Relaxed point defects in SnSiO4 (I41/amd)

Each is one defect in a periodic cell, named by the atoms that it adds and removes. Nearby atoms may have rearranged, and its site needn't be the most stable one. Unless it was free, the lattice is the bulk crystal's, which may come from another functional.

One interstitial Sn atom (O64Si16Sn17, charge +4), loosely relaxed in r2SCAN:
97
Lattice="6.4689 -6.4689 6.0648 6.4689 6.4689 6.0648 -6.4689 -6.4689 6.0648" pbc="T T T"
O 1.248 -1.818 2.609
O -1.185 -1.938 2.777
Si 0.184 -1.851 3.796
Sn 3.266 1.591 3.771
O 3.225 -2.879 4.216
O 3.18 -0.463 4.19
O -0.091 -0.348 4.483
O 0.158 -2.849 5.017
Sn 0.021 -4.895 5.322
Si 3.233 -1.67 5.296
O -4.446 -4.882 5.7
O 2.065 -4.945 5.743
O -2.021 -4.765 5.723
O 2.042 1.52 5.719
O 4.429 1.553 5.687
O 4.521 -4.854 5.799
O 4.451 -1.73 6.377
O 2.023 -1.616 6.402
Sn 6.543 4.731 6.707
Si 3.265 -4.906 6.817
Si -3.237 -4.821 6.806
Sn 6.494 -1.592 6.78
Si 3.252 1.439 6.784
Sn 0.021 -1.687 6.951
O 6.634 -3.637 7.082
O -0.004 -6.062 7.2
O 6.443 2.765 7.194
O 0.035 -3.669 7.31
O 6.453 0.387 7.257
O 6.385 -6.136 7.613
O 3.362 -6.242 7.848
O -3.289 -6.026 7.915
O -3.245 -3.609 7.881
O 3.326 0.289 7.887
O 3.219 2.619 7.908
O 3.136 -3.776 8.006
Sn 2.988 -8.399 8.123
Sn -3.204 -8.08 8.331
Si -0.034 -4.9 8.339
Si 6.66 -4.632 8.304
Sn 3.275 -1.663 8.292
Si 6.481 1.594 8.341
O -1.222 -8.048 8.74
O 1.145 -7.991 8.694
O 5.298 -1.709 8.709
O 7.7 -1.646 8.749
O -1.182 -1.573 8.754
O 1.234 -1.56 8.79
Sn 4.961 -6.478 9.076
O 5.289 -4.548 9.32
O -1.222 -4.911 9.428
O 7.697 1.623 9.42
O 1.143 -4.966 9.472
O 7.721 -4.668 9.492
O 5.295 1.689 9.454
Si -0.033 -8.059 9.826
Si 6.481 -1.616 9.825
Sn 9.711 1.595 9.836
Si 0.012 -1.588 9.868
Sn 3.272 1.638 9.874
Sn 2.984 -4.564 10.049
O 3.136 -9.187 10.164
O 9.793 -2.853 10.25
O 3.363 -6.719 10.306
O 3.227 -2.645 10.26
O 9.76 -0.421 10.28
O 3.325 -0.316 10.273
O 0.04 -9.29 10.854
O 0.035 -2.847 10.906
O 6.456 -0.408 10.91
O -0.006 -6.897 10.967
O 6.438 -2.786 10.974
O -0.026 -0.418 11.04
Sn 0.022 -11.271 11.214
Si 3.266 -8.051 11.346
Si 9.756 -1.655 11.328
Sn -0.05 -4.89 11.397
Si 3.255 -1.462 11.381
Sn 6.539 -4.756 11.456
O 4.445 -4.782 11.716
O 2.016 -4.782 11.852
O 4.52 -8.1 12.369
O 2.066 -8.006 12.422
O 8.487 -1.715 12.379
O 2.044 -1.541 12.445
O 10.916 -1.713 12.516
O 4.43 -1.569 12.48
Sn 6.42 -1.6 12.838
Si 3.285 -4.836 12.903
O 6.446 -6.072 13.19
O 6.503 -3.645 13.325
O 3.29 -6.066 13.956
O 3.32 -3.635 13.978
Sn 3.244 -8.084 14.393
Si 6.48 -4.903 14.363
O 7.701 -4.937 15.441
O 5.286 -4.916 15.477

One interstitial Sn atom (O64Si16Sn17, charge +2), loosely relaxed in r2SCAN:
97
Lattice="6.4689 -6.4689 6.0648 6.4689 6.4689 6.0648 -6.4689 -6.4689 6.0648" pbc="T T T"
O 1.203 -1.71 2.779
O -1.36 -1.534 2.93
Sn 3.258 1.591 3.806
Si -0.011 -1.67 3.856
O 3.248 -0.456 4.219
O 3.302 -2.896 4.255
O -0.027 -2.902 4.892
O 0.009 -0.467 4.962
Sn 0.014 -4.918 5.3
Si 3.223 -1.659 5.321
O -4.303 -4.799 5.619
O 2.063 -4.84 5.645
O 4.457 1.595 5.712
O -1.954 -4.908 5.776
O 2.064 1.625 5.807
O 4.584 -5.049 6.05
O 2.006 -1.664 6.383
O 4.414 -1.61 6.42
Sn 6.814 4.617 6.672
Si -3.2 -4.899 6.823
Si 3.141 -4.832 6.819
Sn -0.007 -1.646 6.839
Sn 6.46 -1.468 6.78
Si 3.287 1.558 6.845
O 6.482 0.462 7.171
O 6.459 2.754 7.24
O 0.087 -6.031 7.268
O 6.93 -5.405 7.269
O 0.041 -3.643 7.256
Sn 5.25 -6.513 7.482
O 6.32 -3.224 7.527
O 3.15 -6.17 7.828
O -3.174 -6.119 7.9
O -3.315 -3.699 7.926
O 3.134 -3.686 7.935
O 3.212 0.371 7.935
O 3.333 2.725 7.973
Sn 3.245 -1.633 8.319
Si 6.468 1.576 8.345
Sn 3.079 -8.288 8.413
Sn -3.255 -8.109 8.427
Si 0.016 -4.82 8.354
Si 6.594 -4.327 8.626
O 1.212 -1.614 8.723
O -1.239 -8.1 8.763
O 1.122 -8.146 8.788
O -1.225 -1.643 8.762
O 7.717 -1.392 8.77
O 5.201 -1.275 8.804
O 5.181 -5.14 9.096
O -1.199 -4.832 9.431
O 7.68 1.567 9.41
O 1.207 -4.875 9.468
O 5.289 1.559 9.46
O 7.715 -5.036 9.588
Si 0.012 -1.563 9.811
Si 6.451 -1.591 9.763
Sn 9.683 1.569 9.752
Si -0.071 -8.117 9.893
Sn 3.222 -4.85 9.904
Sn 3.268 1.566 9.862
O 6.365 -3.183 10.211
O 3.306 -2.833 10.21
O 9.651 -2.833 10.248
O 3.19 -9.302 10.283
O 3.12 -6.875 10.269
O 3.18 -0.421 10.317
O 9.716 -0.4 10.344
O 0.07 -0.323 10.84
O -0.037 -6.879 10.927
O 0.079 -2.809 10.895
O -0.042 -9.287 11.014
O 6.545 -0.563 11.023
Sn 0.155 -11.275 11.307
Sn 0.009 -4.861 11.343
Si 3.405 -1.653 11.323
Si 3.219 -8.079 11.37
Si 9.558 -1.656 11.367
Sn 6.559 -4.934 11.493
O 4.48 -4.88 11.708
O 2.059 -4.8 11.806
O 4.632 -1.752 12.328
O 8.34 -1.834 12.437
O 2.021 -8.072 12.464
O 4.43 -8.117 12.458
O 2.297 -1.737 12.515
O 10.681 -1.678 12.548
Si 3.296 -4.856 12.862
Sn 6.455 -1.554 13.001
O 6.417 -3.651 13.243
O 6.43 -6.06 13.363
O 3.313 -6.068 13.957
O 3.304 -3.669 13.986
Sn 3.222 -8.12 14.382
Si 6.439 -4.819 14.414
O 7.685 -4.736 15.45
O 5.266 -4.799 15.567

One interstitial Sn atom (O64Si16Sn17, charge +3, atomic moments summing to 0.9 μB), loosely relaxed in r2SCAN:
97
Lattice="6.4689 -6.4689 6.0648 6.4689 6.4689 6.0648 -6.4689 -6.4689 6.0648" pbc="T T T"
O 1.167 -1.681 2.705
O -1.346 -1.509 2.835
Si -0.02 -1.656 3.825
Sn 3.266 1.597 3.816
O 3.268 -2.885 4.239
O 3.24 -0.454 4.227
O -0.048 -2.895 4.847
O -0.019 -0.467 4.943
Sn -0.001 -4.91 5.281
Si 3.213 -1.66 5.323
O 2.032 -4.807 5.626
O -4.329 -4.798 5.662
O 4.452 1.602 5.706
O -1.97 -4.893 5.765
O 2.061 1.647 5.808
O 4.547 -4.991 6.068
O 1.993 -1.65 6.387
O 4.406 -1.667 6.426
Sn 6.825 4.591 6.657
Si -3.197 -4.885 6.838
Si 3.08 -4.783 6.816
Sn -0.014 -1.636 6.844
Sn 6.453 -1.499 6.801
Si 3.288 1.571 6.845
O 0.08 -6.02 7.246
O 6.471 0.451 7.168
O 6.421 2.76 7.249
O 6.869 -5.612 7.276
O 0.038 -3.632 7.253
O 6.544 -3.358 7.417
Sn 5.104 -6.45 7.5
O 3.076 -6.147 7.812
O -3.162 -6.109 7.904
O -3.3 -3.689 7.947
O 3.23 0.381 7.931
O 3.085 -3.665 7.954
O 3.356 2.745 7.97
Si 0.009 -4.817 8.348
Sn 3.23 -1.615 8.325
Si 6.463 1.563 8.341
Sn -3.256 -8.095 8.423
Sn 3.042 -8.294 8.453
Si 6.609 -4.365 8.652
O 1.207 -1.571 8.747
O 5.241 -1.383 8.748
O -1.251 -8.093 8.759
O 1.098 -8.142 8.806
O -1.224 -1.623 8.781
O 7.729 -1.4 8.755
O 5.142 -5.092 9.083
O -1.2 -4.833 9.429
O 7.68 1.56 9.396
O 1.195 -4.892 9.467
O 5.29 1.512 9.467
O 7.729 -5.098 9.577
Sn 9.679 1.586 9.733
Si 0.007 -1.572 9.833
Si 6.481 -1.616 9.756
Si -0.103 -8.115 9.903
Sn 3.191 -4.828 9.93
Sn 3.269 1.572 9.879
O 3.151 -6.879 10.248
O 6.413 -3.224 10.167
O 3.317 -2.82 10.214
O 3.208 -9.303 10.296
O 9.66 -2.817 10.27
O 3.227 -0.416 10.305
O 9.716 -0.371 10.353
O -0.062 -6.888 10.941
O 0.092 -2.832 10.898
O -0.066 -9.295 11.005
O 6.567 -0.612 11.028
O 0.048 -0.377 10.954
Sn 0.148 -11.268 11.34
Sn 0.002 -4.885 11.342
Si 3.421 -1.643 11.326
Si 3.222 -8.07 11.379
Si 9.616 -1.627 11.371
Sn 6.56 -4.953 11.515
O 4.484 -4.868 11.706
O 2.055 -4.799 11.811
O 4.642 -1.752 12.338
O 4.433 -8.113 12.467
O 2.019 -8.045 12.455
O 8.442 -1.793 12.507
O 2.294 -1.701 12.504
O 10.825 -1.613 12.501
Si 3.3 -4.85 12.863
Sn 6.481 -1.551 13.01
O 6.443 -3.641 13.255
O 6.428 -6.054 13.362
O 3.326 -6.06 13.957
O 3.306 -3.654 13.976
Sn 3.233 -8.11 14.377
Si 6.448 -4.819 14.426
O 7.693 -4.768 15.472
O 5.275 -4.821 15.584

O in place of one Si atom (O65Si15Sn16, charge -2), loosely relaxed in r2SCAN:
96
Lattice="6.4689 -6.4689 6.0648 6.4689 6.4689 6.0648 -6.4689 -6.4689 6.0648" pbc="T T T"
O -1.212 -1.603 2.7
O 1.208 -1.603 2.696
Si -0.001 -1.556 3.78
Sn 3.226 1.617 3.79
O 3.191 -2.839 4.185
O 3.194 -0.414 4.187
O -0.001 -2.749 4.902
O 0 -0.36 4.877
Sn 0.004 -4.737 5.332
Si 3.239 -1.626 5.273
O -4.427 -4.863 5.739
O 4.434 -4.859 5.744
O -2.021 -4.841 5.731
O 2.029 -4.837 5.728
O 2.05 1.568 5.73
O 4.453 1.609 5.73
O 4.482 -1.64 6.267
O 2.036 -1.617 6.391
Si -3.225 -4.856 6.826
Si 3.228 -4.858 6.827
Sn 0 -1.609 6.827
Si 3.244 1.614 6.819
Sn 6.471 4.848 6.823
Sn 6.461 -1.618 6.986
O 0.003 -6.115 7.231
O 6.479 -3.685 7.198
O 6.467 0.452 7.233
O 6.472 -6.067 7.26
O 0.002 -3.668 7.252
O 6.468 2.842 7.261
O -3.243 -6.062 7.909
O 3.242 -6.067 7.907
O -3.184 -3.656 7.914
O 3.175 -3.661 7.916
O 3.23 0.423 7.921
O 3.229 2.825 7.904
Sn -3.215 -8.083 8.323
Sn 3.215 -8.086 8.325
Si 0.001 -4.921 8.328
Si 6.47 -4.831 8.346
Sn 3.218 -1.62 8.316
Si 6.47 1.625 8.351
O 5.156 -1.688 8.6
O 7.771 -1.66 8.618
O -1.22 -8.07 8.781
O 1.218 -8.072 8.779
O -1.2 -1.628 8.761
O 1.2 -1.628 8.76
O -1.209 -4.888 9.417
O 1.209 -4.889 9.42
O 5.25 -4.856 9.408
O 7.688 -4.853 9.412
O 5.265 1.672 9.446
O 7.68 1.678 9.438
O 6.479 -0.812 9.771
Si 0 -8.114 9.861
Sn 3.244 -4.852 9.853
Si 0.001 -1.652 9.866
Sn 3.239 1.601 9.855
Sn 9.702 1.603 9.856
O 3.272 -9.309 10.259
O 3.266 -6.886 10.256
O 3.191 -2.846 10.298
O 9.747 -2.843 10.293
O 3.247 -0.418 10.285
O 9.694 -0.416 10.289
O 0.003 -9.365 10.878
O 0.002 -2.877 10.925
O 0.004 -6.905 10.951
O 0.003 -0.454 10.971
O 6.505 -0.308 11.018
O 6.467 -2.887 11.151
Si 3.225 -8.095 11.346
Sn 0.002 -11.329 11.401
Sn 0 -4.906 11.37
Sn 6.47 -4.801 11.391
Si 3.244 -1.63 11.365
Si 9.701 -1.631 11.367
O 2.016 -4.862 11.798
O 4.42 -4.906 11.791
O 1.989 -8.11 12.356
O 4.432 -8.084 12.458
O 2.02 -1.626 12.455
O 4.416 -1.58 12.484
O 8.531 -1.593 12.488
O 10.926 -1.629 12.452
Sn 6.472 -1.746 12.808
Si 3.228 -4.855 12.882
O 6.469 -6.08 13.325
O 6.468 -3.658 13.536
O 3.242 -6.043 13.988
O 3.248 -3.641 13.963
Sn 3.249 -8.085 14.387
Si 6.47 -4.924 14.476
O 5.252 -4.979 15.55
O 7.689 -4.979 15.548

O in place of one Si atom (O65Si15Sn16, charge -4), loosely relaxed in r2SCAN:
96
Lattice="6.4689 -6.4689 6.0648 6.4689 6.4689 6.0648 -6.4689 -6.4689 6.0648" pbc="T T T"
O -1.213 -1.623 2.725
O 1.218 -1.603 2.735
Si -0.001 -1.544 3.802
Sn 3.238 1.621 3.782
O 3.314 -2.819 4.211
O 3.246 -0.411 4.198
O -0.006 -0.33 4.879
O -0.029 -2.691 4.975
Sn -0.002 -4.701 5.333
Si 3.334 -1.608 5.307
O 4.44 -4.888 5.739
O -2.051 -4.844 5.714
O 2.043 -4.84 5.732
O 2.043 1.558 5.732
O 4.446 1.579 5.733
O -4.454 -4.857 5.767
O 2.069 -1.611 6.377
O 4.536 -1.599 6.359
Si -3.229 -4.884 6.826
Si 3.236 -4.883 6.825
Sn -0.007 -1.601 6.831
Si 3.244 1.614 6.818
Sn 6.471 4.753 6.845
O -0.01 -6.108 7.182
O 6.426 -3.72 7.201
O 6.487 0.404 7.18
O 6.464 -6.125 7.265
O -0.006 -3.677 7.251
O 6.479 2.728 7.256
Sn 6.468 -1.637 7.582
O -3.257 -6.096 7.899
O 3.268 -6.089 7.905
O -3.08 -3.709 7.916
O 3.142 -3.697 7.911
O 3.268 0.43 7.931
O 3.176 2.838 7.881
Sn -3.209 -8.099 8.332
Sn 3.211 -8.096 8.333
Si -0.001 -4.938 8.323
Si 6.466 -4.886 8.337
Sn 3.215 -1.638 8.281
Si 6.499 1.475 8.481
O -1.204 -8.077 8.696
O 1.21 -8.077 8.709
O -1.197 -1.632 8.747
O 1.19 -1.645 8.738
O 7.926 -2.12 8.811
O 5.016 -1.927 8.872
O 6.663 -0.071 9.335
O -1.207 -4.883 9.403
O 1.221 -4.884 9.382
O 5.252 -4.886 9.419
O 7.691 -4.907 9.403
O 5.214 1.922 9.427
O 7.729 2.061 9.448
Si -0.002 -8.121 9.827
Sn 3.233 -4.849 9.85
Si 0 -1.662 9.865
Sn 3.25 1.602 9.862
Sn 9.676 1.609 9.863
O 3.183 -9.294 10.278
O 3.237 -6.885 10.259
O 3.078 -2.88 10.344
O 3.151 -0.411 10.292
O 9.732 -0.424 10.275
O 9.871 -2.884 10.355
O -0.014 -9.439 10.717
O -0.007 -6.851 10.779
O 6.455 -0.114 10.762
O 0.003 -2.892 10.925
O 0.003 -0.465 10.965
O 6.476 -2.842 11.113
Sn -0.004 -11.321 11.396
Si 3.133 -8.079 11.373
Sn -0.001 -4.955 11.412
Sn 6.47 -4.765 11.387
Si 3.223 -1.633 11.351
Si 9.713 -1.635 11.355
O 2.03 -4.884 11.779
O 4.431 -4.922 11.81
O 1.916 -8.067 12.402
O 4.422 -1.561 12.43
O 8.522 -1.563 12.444
O 4.384 -8.064 12.46
O 2.024 -1.64 12.487
O 10.92 -1.627 12.479
Sn 6.47 -1.717 12.768
Si 3.219 -4.858 12.881
O 6.477 -6.088 13.325
O 6.473 -3.678 13.486
O 3.3 -3.633 13.94
O 3.145 -6.04 13.999
Sn 3.243 -8.114 14.358
Si 6.466 -4.923 14.47
O 5.227 -5.023 15.51
O 7.693 -5.007 15.529

O in place of one Si atom (O65Si15Sn16, charge -1, atomic moments summing to 0.9 μB), loosely relaxed in r2SCAN:
96
Lattice="6.4689 -6.4689 6.0648 6.4689 6.4689 6.0648 -6.4689 -6.4689 6.0648" pbc="T T T"
O -1.25 -1.606 2.722
O 1.172 -1.61 2.68
Si -0.027 -1.566 3.789
Sn 3.214 1.616 3.793
O 3.182 -2.821 4.167
O 3.146 -0.406 4.184
O -0.031 -2.769 4.903
O -0.004 -0.367 4.88
Sn 0.016 -4.786 5.306
Si 3.178 -1.619 5.26
O -4.423 -4.875 5.732
O -2.014 -4.847 5.74
O 2.048 -4.823 5.715
O 4.445 1.609 5.71
O 4.451 -4.834 5.758
O 2.043 1.612 5.751
O 4.424 -1.626 6.259
O 2.005 -1.633 6.39
Si 3.235 -4.858 6.833
Si -3.229 -4.84 6.829
Sn -0.015 -1.622 6.82
Sn 6.383 -1.633 6.849
Si 3.25 1.615 6.826
Sn 6.48 4.852 6.829
O 0.018 -6.12 7.142
O 0 -3.685 7.243
O 6.528 -3.66 7.219
O 6.484 0.431 7.233
O 6.422 2.836 7.242
O 6.469 -6.053 7.26
O 3.238 -6.074 7.911
O -3.255 -6.039 7.919
O 3.173 -3.663 7.924
O -3.245 -3.624 7.917
O 3.251 0.407 7.909
O 3.269 2.806 7.949
Sn -3.24 -8.072 8.31
Si -0.002 -4.941 8.297
Sn 3.219 -1.625 8.324
Si 6.48 1.634 8.335
Sn 3.202 -8.092 8.353
Si 6.466 -4.824 8.354
O 5.197 -1.768 8.57
O -1.24 -8.06 8.785
O 1.184 -8.085 8.75
O -1.187 -1.629 8.761
O 1.213 -1.629 8.76
O 7.617 -1.641 8.959
O -1.218 -4.928 9.388
O 1.196 -4.935 9.406
O 5.236 -4.863 9.405
O 7.674 -4.834 9.434
O 7.697 1.774 9.409
O 6.789 -0.619 9.491
O 5.293 1.598 9.468
Si -0.019 -8.116 9.846
Sn 3.235 -4.861 9.861
Si 0.02 -1.656 9.862
Sn 3.241 1.598 9.864
Sn 9.707 1.628 9.863
O 3.188 -9.311 10.319
O 3.168 -6.899 10.298
O 3.205 -2.852 10.302
O 9.745 -2.821 10.265
O 3.271 -0.426 10.264
O 9.716 -0.41 10.293
O 0.012 -9.341 10.914
O 0.012 -2.883 10.916
O 6.876 -0.379 10.865
O 0.014 -6.922 10.965
O 0.019 -0.462 10.975
O 6.428 -2.865 11.131
Sn -0.002 -4.895 11.349
Sn 0.014 -11.349 11.405
Si 3.174 -8.095 11.406
Sn 6.458 -4.798 11.389
Si 3.266 -1.628 11.361
Si 9.721 -1.63 11.38
O 4.409 -4.94 11.795
O 2.004 -4.848 11.803
O 10.946 -1.633 12.449
O 1.986 -8.091 12.546
O 4.405 -8.076 12.482
O 2.041 -1.627 12.458
O 8.559 -1.649 12.512
O 4.439 -1.534 12.476
Sn 6.484 -1.762 12.798
Si 3.219 -4.855 12.886
O 6.46 -6.095 13.329
O 6.448 -3.678 13.502
O 3.187 -6.043 14.012
O 3.284 -3.633 13.951
Sn 3.259 -8.064 14.43
Si 6.466 -4.937 14.468
O 7.686 -4.963 15.541
O 5.258 -4.966 15.558

O in place of one Si atom (O65Si15Sn16, charge -3, atomic moments summing to 0.9 μB), loosely relaxed in r2SCAN:
96
Lattice="6.4689 -6.4689 6.0648 6.4689 6.4689 6.0648 -6.4689 -6.4689 6.0648" pbc="T T T"
O -1.21 -1.63 2.717
O 1.212 -1.629 2.719
Si 0 -1.531 3.79
Sn 3.233 1.617 3.782
O 3.234 -2.833 4.189
O 3.202 -0.413 4.181
O -0.001 -0.319 4.866
O -0.001 -2.689 4.958
Si 3.298 -1.618 5.276
Sn 0.001 -4.672 5.395
O -4.436 -4.875 5.737
O 4.437 -4.877 5.736
O -2.032 -4.835 5.739
O 2.034 -4.832 5.74
O 2.037 1.562 5.731
O 4.444 1.591 5.732
O 4.552 -1.618 6.241
O 2.075 -1.609 6.392
Si -3.233 -4.877 6.826
Si 3.234 -4.876 6.826
Sn 0 -1.589 6.836
Si 3.236 1.612 6.817
Sn 6.471 4.778 6.838
O 0.002 -6.106 7.233
O 6.47 -3.758 7.172
Sn 6.47 -1.686 7.242
O 6.471 -6.135 7.275
O 0.001 -3.661 7.276
O 6.471 0.398 7.261
O 6.471 2.753 7.269
O -3.26 -6.088 7.898
O 3.261 -6.087 7.899
O -3.151 -3.692 7.915
O 3.153 -3.691 7.915
O 3.252 0.426 7.926
O 3.195 2.832 7.885
Sn -3.215 -8.094 8.324
Sn 3.217 -8.093 8.325
Si 6.47 -4.893 8.338
Sn 3.227 -1.639 8.298
Si 0.001 -4.93 8.353
Si 6.472 1.528 8.446
O -1.21 -8.081 8.744
O 1.212 -8.08 8.746
O 5.091 -1.861 8.693
O 7.85 -1.869 8.693
O -1.197 -1.64 8.754
O 1.201 -1.639 8.753
O -1.218 -4.869 9.414
O 1.221 -4.868 9.413
O 5.252 -4.865 9.407
O 7.688 -4.866 9.407
O 5.229 1.838 9.453
O 7.713 1.845 9.453
O 6.479 -0.296 9.612
Sn 3.238 -4.852 9.847
Si 0.001 -8.109 9.859
Si 0.002 -1.663 9.868
Sn 3.238 1.602 9.862
Sn 9.702 1.602 9.861
O 3.272 -6.882 10.246
O 3.239 -9.303 10.255
O 3.151 -2.866 10.322
O 9.791 -2.867 10.322
O 3.219 -0.417 10.288
O 9.719 -0.418 10.286
O 0 -9.41 10.786
O -0.001 -6.848 10.846
O 0.002 -2.884 10.936
O 6.474 -0.162 10.925
O 0.001 -0.461 10.962
O 6.47 -2.822 11.123
Si 3.172 -8.087 11.341
Sn 0.001 -11.335 11.381
Sn 0.001 -4.929 11.428
Sn 6.469 -4.749 11.368
Si 3.237 -1.633 11.359
Si 9.703 -1.634 11.359
O 2.026 -4.879 11.796
O 4.433 -4.906 11.796
O 1.916 -8.084 12.304
O 4.393 -8.079 12.46
O 2.019 -1.64 12.464
O 4.418 -1.568 12.463
O 8.522 -1.569 12.463
O 10.921 -1.637 12.464
Sn 6.47 -1.725 12.82
Si 3.234 -4.858 12.881
O 6.469 -6.084 13.32
O 6.471 -3.674 13.502
O 3.276 -3.637 13.949
O 3.217 -6.044 13.99
Sn 3.244 -8.108 14.364
Si 6.47 -4.926 14.466
O 5.246 -5.001 15.525
O 7.693 -5 15.526

O in place of one Si atom (O65Si15Sn16, charge +1, atomic moments summing to 0.8 μB), loosely relaxed in r2SCAN:
96
Lattice="6.4689 -6.4689 6.0648 6.4689 6.4689 6.0648 -6.4689 -6.4689 6.0648" pbc="T T T"
O -1.208 -1.615 2.692
O 1.201 -1.619 2.689
Si -0.003 -1.617 3.77
Sn 3.24 1.627 3.784
O 3.204 -2.826 4.216
O 3.197 -0.404 4.209
O -0.002 -2.796 4.883
O 0 -0.436 4.883
Sn -0.004 -4.754 5.313
Si 3.218 -1.611 5.3
O -4.429 -4.853 5.727
O -2.011 -4.874 5.731
O 2.004 -4.873 5.736
O 4.419 -4.868 5.718
O 2.007 1.642 5.731
O 4.425 1.615 5.727
O 4.464 -1.601 6.333
O 2.023 -1.617 6.419
Si -3.225 -4.86 6.824
Si 3.221 -4.861 6.824
Sn -0.003 -1.616 6.833
Sn 6.47 -1.617 6.815
Si 3.22 1.625 6.824
Sn 6.469 4.852 6.833
O -0.002 -6.036 7.213
O 6.446 -3.662 7.217
O -0.006 -3.631 7.247
O 6.492 0.427 7.221
O 6.467 -6.058 7.278
O 6.464 2.824 7.278
O -3.244 -6.065 7.919
O 3.241 -6.061 7.926
O -3.19 -3.656 7.916
O 3.206 -3.652 7.909
O 3.182 0.422 7.914
O 3.242 2.83 7.92
Sn -3.253 -8.085 8.342
Sn 3.248 -8.086 8.342
Si -0.001 -4.841 8.342
Si 6.467 -4.826 8.348
Sn 3.139 -1.62 8.348
Si 6.468 1.593 8.349
O 7.789 -1.718 8.504
O 5.135 -1.535 8.488
O -1.211 -8.084 8.799
O 1.206 -8.087 8.798
O -1.188 -1.611 8.784
O 1.175 -1.624 8.783
O -1.203 -4.859 9.434
O 1.205 -4.849 9.428
O 5.275 -4.805 9.47
O 7.661 -4.81 9.464
O 5.273 1.573 9.466
O 7.66 1.577 9.471
Sn 3.225 1.61 9.849
Si -0.002 -8.085 9.9
Sn 3.228 -4.845 9.852
Si -0.006 -1.617 9.896
Sn 9.706 1.611 9.852
O 6.466 -1.617 10.228
O 3.263 -9.299 10.275
O 3.257 -6.876 10.281
O 3.266 -2.815 10.273
O 9.695 -2.823 10.285
O 3.239 -0.41 10.283
O 9.664 -0.418 10.273
O -0.006 -9.303 10.957
O 0.008 -6.868 10.958
O -0.005 -2.827 10.976
O 0.001 -0.407 10.976
O 6.475 -2.682 11.061
O 6.481 -0.553 11.057
Sn -0.003 -11.319 11.393
Si 3.249 -8.091 11.365
Sn -0.001 -4.852 11.394
Sn 6.468 -4.947 11.377
Si 3.257 -1.615 11.378
Si 9.681 -1.618 11.379
O 2.044 -4.834 11.783
O 4.46 -4.832 11.801
O 2.009 -8.101 12.409
O 4.444 -8.084 12.481
O 2.041 -1.624 12.466
O 4.464 -1.614 12.475
O 8.479 -1.617 12.483
O 10.899 -1.607 12.465
Si 3.243 -4.841 12.888
Sn 6.469 -1.617 13.073
O 6.47 -6.07 13.312
O 6.467 -3.665 13.279
O 3.254 -6.049 13.975
O 3.227 -3.639 13.989
Sn 3.316 -8.082 14.41
Si 6.466 -4.86 14.407
O 5.259 -4.852 15.493
O 7.668 -4.844 15.499

O in place of one Sn atom (O65Si16Sn15, charge +2), loosely relaxed in r2SCAN:
96
Lattice="6.4689 -6.4689 6.0648 6.4689 6.4689 6.0648 -6.4689 -6.4689 6.0648" pbc="T T T"
O -1.249 -1.715 2.696
O 1.175 -1.708 2.708
Si -0.045 -1.664 3.79
Sn 3.214 1.596 3.79
O 3.243 -2.842 4.214
O 3.193 -0.429 4.192
O -0.094 -2.867 4.885
O -0.087 -0.443 4.87
Sn -0.006 -4.876 5.338
Si 3.18 -1.631 5.304
O -4.46 -4.873 5.746
O 2.007 -4.856 5.74
O 4.416 -4.876 5.723
O -2.049 -4.823 5.701
O 2.05 1.627 5.725
O 4.48 1.581 5.745
O 1.919 -1.653 6.331
O 4.347 -1.595 6.43
Si 3.215 -4.872 6.822
Si -3.244 -4.828 6.826
Sn -0.061 -1.614 6.821
O 7.046 -1.044 6.828
Si 3.259 1.607 6.819
Sn 6.474 4.787 6.823
O 6.763 0.357 7.102
O 6.495 -3.745 7.214
O -0.046 -3.635 7.244
O 6.477 2.678 7.221
O 6.434 -6.17 7.315
O -0.035 -6.054 7.259
O 3.232 -6.08 7.905
O -3.223 -6.035 7.922
O 3.212 -3.671 7.922
O -3.269 -3.606 7.898
O 3.221 0.389 7.898
O 3.266 2.801 7.944
Sn -3.256 -8.077 8.332
Sn 3.211 -8.094 8.307
Si 6.458 -4.908 8.34
Si -0.027 -4.84 8.331
Sn 3.263 -1.642 8.277
Si 6.536 1.549 8.377
O -1.236 -8.085 8.742
O 1.188 -8.051 8.699
O 1.236 -1.605 8.748
O -1.167 -1.6 8.752
O 7.735 -1.588 8.929
O 5.167 -1.518 8.967
O -1.224 -4.816 9.437
O 1.194 -4.818 9.413
O 5.248 -4.844 9.43
O 5.284 1.487 9.388
O 7.659 -4.893 9.453
O 7.713 1.572 9.46
Si -0.013 -8.111 9.817
Sn 3.234 -4.818 9.855
Si 0.049 -1.573 9.856
Si 6.446 -1.633 9.894
Sn 3.245 1.625 9.855
Sn 9.74 1.614 9.855
O 3.193 -6.846 10.247
O 3.102 -9.274 10.326
O 3.194 -2.81 10.271
O 9.741 -2.844 10.272
O 3.185 -0.379 10.305
O 9.738 -0.427 10.297
O 0.106 -9.393 10.739
O 0.042 -6.823 10.782
O 6.468 -2.854 10.971
O 0.021 -2.789 10.958
O 0.013 -0.384 10.964
O 6.507 -0.43 11.009
Si 3.168 -8.021 11.333
Sn 0.017 -4.814 11.291
Sn -0.023 -11.295 11.435
Sn 6.478 -4.875 11.379
Si 3.227 -1.611 11.366
Si 9.717 -1.647 11.379
O 4.458 -4.853 11.796
O 2.057 -4.838 11.767
O 4.445 -1.606 12.439
O 4.299 -8.078 12.487
O 8.503 -1.655 12.451
O 10.922 -1.666 12.466
O 2.032 -1.623 12.484
O 1.983 -7.776 12.612
Si 3.253 -4.835 12.888
Sn 6.462 -1.627 12.888
O 6.462 -6.057 13.29
O 6.478 -3.643 13.337
O 3.257 -6.028 14.013
O 3.237 -3.627 13.977
Si 6.477 -4.862 14.41
Sn 3.276 -8.07 14.483
O 5.28 -4.896 15.508
O 7.711 -4.908 15.467
